Relaxed crystal structures

Mn2O3 (R-3), relaxed in r2SCAN+U:
{"group": "R-3", "cell": {"a": 10.358, "c": 25.872}, "sites": [["Mn", "3a", 0, 0, 0], ["Mn", "3b", 0, 0, 0.5], ["Mn", "6c", 0, 0, 0.1125], ["Mn", "6c", 0, 0, 0.2659], ["Mn", "6c", 0, 0, 0.3847], ["Mn", "9d", 0.5, 0, 0.5], ["Mn", "9e", 0.5, 0, 0], ["Mn", "18f", 0.0013, 0.4986, 0.7516], ["Mn", "18f", 0.0108, 0.5044, 0.3735], ["Mn", "18f", 0.0186, 0.5063, 0.8727], ["O", "18f", 0.0087, 0.1512, 0.4302], ["O", "18f", 0.0124, 0.1546, 0.6601], ["O", "18f", 0.0125, 0.1648, 0.1487], ["O", "18f", 0.0084, 0.1519, 0.9336], ["O", "18f", 0.0372, 0.4054, 0.6938], ["O", "18f", 0.0369, 0.2942, 0.5241], ["O", "18f", 0.0413, 0.228, 0.7746], ["O", "18f", 0.044, 0.252, 0.2734]]}
